Relaxed surfaces of Ca2NiAl4Si2 (I4/mmm)

Miller indices refer to the conventional cell with roughly a = 4.2 Å, c = 19.6 Å. A slab's termination, or an adsorbate's site, needn't be the most stable one. Unless it was free, the lattice is the bulk crystal's, which may come from another functional.

A (001) slab (4 Al, 2 Ca, 1 Ni and 2 Si atoms), relaxed in RPBE:
9
Lattice="4.1752 0 0 0 4.1752 0 0 0 22.5149" pbc="T T F"
Ca 0 0 7.565
Si 2.088 2.088 8.228
Al 2.088 0 9.929
Al 0 2.088 9.929
Ni 0 0 11.257
Al 2.088 0 12.586
Al 0 2.088 12.586
Si 2.088 2.088 14.287
Ca 0 0 14.95

A (001) slab with O added as an adsorbate (16 Al, 8 Ca, 4 Ni, 1 O and 8 Si atoms), relaxed in RPBE with the first 20 atoms held:
37
Lattice="8.3504 0 0 0 8.3504 0 0 0 22.5149" pbc="T T F"
Ca 0 0 6.315
Ca 4.175 0 6.315
Ca 0 4.175 6.315
Ca 4.175 4.175 6.315
Si 2.088 2.088 6.978
Si 6.263 2.088 6.978
Si 2.088 6.263 6.978
Si 6.263 6.263 6.978
Al 2.088 0 8.679
Al 6.263 0 8.679
Al 0 2.088 8.679
Al 4.175 2.088 8.679
Al 2.088 4.175 8.679
Al 6.263 4.175 8.679
Al 0 6.263 8.679
Al 4.175 6.263 8.679
Ni 0 0 10.007
Ni 4.175 0 10.007
Ni 0 4.175 10.007
Ni 4.175 4.175 10.007
Al 0.017 2.088 11.31
Al 4.255 2.088 11.326
Al 4.193 6.263 11.347
Al 2.074 0.009 11.363
Al 2.074 4.166 11.363
Al 6.297 4.2 11.351
Al 0.028 6.263 11.383
Al 6.297 8.326 11.351
Si 2.129 2.088 12.977
Si 6.302 2.088 12.998
Si 2.113 6.263 13.058
Si 6.32 6.263 13.069
Ca 4.231 4.184 13.685
Ca 4.231 8.342 13.685
Ca 0.087 0.15 13.832
Ca 0.087 4.025 13.832
O 1.302 2.088 14.485

A (001) slab with O added as an adsorbate (16 Al, 8 Ca, 4 Ni, 1 O and 8 Si atoms), relaxed in RPBE with the first 20 atoms held:
37
Lattice="8.3504 0 0 0 8.3504 0 0 0 22.5149" pbc="T T F"
Ca 0 0 6.315
Ca 4.175 0 6.315
Ca 0 4.175 6.315
Ca 4.175 4.175 6.315
Si 2.088 2.088 6.978
Si 6.263 2.088 6.978
Si 2.088 6.263 6.978
Si 6.263 6.263 6.978
Al 2.088 0 8.679
Al 6.263 0 8.679
Al 0 2.088 8.679
Al 4.175 2.088 8.679
Al 2.088 4.175 8.679
Al 6.263 4.175 8.679
Al 0 6.263 8.679
Al 4.175 6.263 8.679
Ni 0 0 10.007
Ni 4.175 0 10.007
Ni 0 4.175 10.007
Ni 4.175 4.175 10.007
Al 4.253 2.083 11.338
Al 8.321 2.085 11.32
Al 2.083 4.253 11.338
Al 2.085 8.321 11.32
Al 6.28 4.207 11.356
Al 4.207 6.28 11.356
Al 8.344 6.281 11.373
Al 6.281 8.344 11.373
Si 2.106 2.106 12.824
Si 6.29 2.104 13.053
Si 2.104 6.29 13.053
Si 6.293 6.293 13.094
Ca 4.115 0.068 13.733
Ca 0.068 4.115 13.733
Ca 4.189 4.189 13.682
Ca 0.152 0.152 13.815
O 1.806 1.806 14.466

A (001) slab with O added as an adsorbate (16 Al, 8 Ca, 4 Ni, 1 O and 8 Si atoms), relaxed in RPBE with the first 20 atoms held:
37
Lattice="8.3504 0 0 0 8.3504 0 0 0 22.5149" pbc="T T F"
Ca 0 0 6.315
Ca 4.175 0 6.315
Ca 0 4.175 6.315
Ca 4.175 4.175 6.315
Si 2.088 2.088 6.978
Si 6.263 2.088 6.978
Si 2.088 6.263 6.978
Si 6.263 6.263 6.978
Al 2.088 0 8.679
Al 6.263 0 8.679
Al 0 2.088 8.679
Al 4.175 2.088 8.679
Al 2.088 4.175 8.679
Al 6.263 4.175 8.679
Al 0 6.263 8.679
Al 4.175 6.263 8.679
Ni 0 0 10.007
Ni 4.175 0 10.007
Ni 0 4.175 10.007
Ni 4.175 4.175 10.007
Al 4.246 2.088 11.325
Al 8.279 2.088 11.325
Al 2.088 4.246 11.325
Al 2.088 8.279 11.325
Al 6.263 4.199 11.37
Al 4.199 6.263 11.37
Al 8.327 6.263 11.37
Al 6.263 8.327 11.37
Si 2.088 2.088 12.772
Si 6.263 2.088 13.066
Si 2.088 6.263 13.066
Si 6.263 6.263 13.107
Ca 0.086 0.086 13.737
Ca 4.089 0.086 13.737
Ca 0.086 4.089 13.737
Ca 4.089 4.089 13.737
O 2.088 2.088 14.459

A (001) slab with C added as an adsorbate (8 Al, 1 C, 4 Ca, 2 Ni and 4 Si atoms), relaxed in RPBE with the first 10 atoms held:
19
Lattice="4.1752 4.1752 0 -4.1752 4.1752 0 0 0 22.5149" pbc="T T F"
Ca 0 0 6.315
Ca 0 4.175 6.315
Si -2.088 2.088 6.978
Si 2.088 2.088 6.978
Al 0 2.088 8.679
Al -2.088 4.175 8.679
Al 2.088 4.175 8.679
Al 0 6.263 8.679
Ni 0 0 10.007
Ni 0 4.175 10.007
Al 0 2.087 11.339
Al 0 6.263 11.265
Al -2.087 4.176 11.362
Al 2.087 4.176 11.362
Si -1.862 2.088 13.232
Si 1.862 2.088 13.232
C 0 2.089 13.464
Ca 0 4.455 13.793
Ca 0 8.073 13.793

A (001) slab with C added as an adsorbate (8 Al, 1 C, 4 Ca, 2 Ni and 4 Si atoms), relaxed in RPBE with the first 10 atoms held:
19
Lattice="4.1752 4.1752 0 -4.1752 4.1752 0 0 0 22.5149" pbc="T T F"
Ca 0 0 6.315
Ca 0 4.175 6.315
Si -2.088 2.088 6.978
Si 2.088 2.088 6.978
Al 0 2.088 8.679
Al -2.088 4.175 8.679
Al 2.088 4.175 8.679
Al 0 6.263 8.679
Ni 0 0 10.007
Ni 0 4.175 10.007
Al -0.032 2.088 11.351
Al -2.079 4.158 11.384
Al 2.097 4.193 11.384
Al 0.038 6.263 11.391
Si -2.039 6.263 13.045
Si 2.077 6.263 13.042
Ca 0.088 0.148 14.124
Ca 0.088 4.028 14.124
C 1.537 2.088 14.736
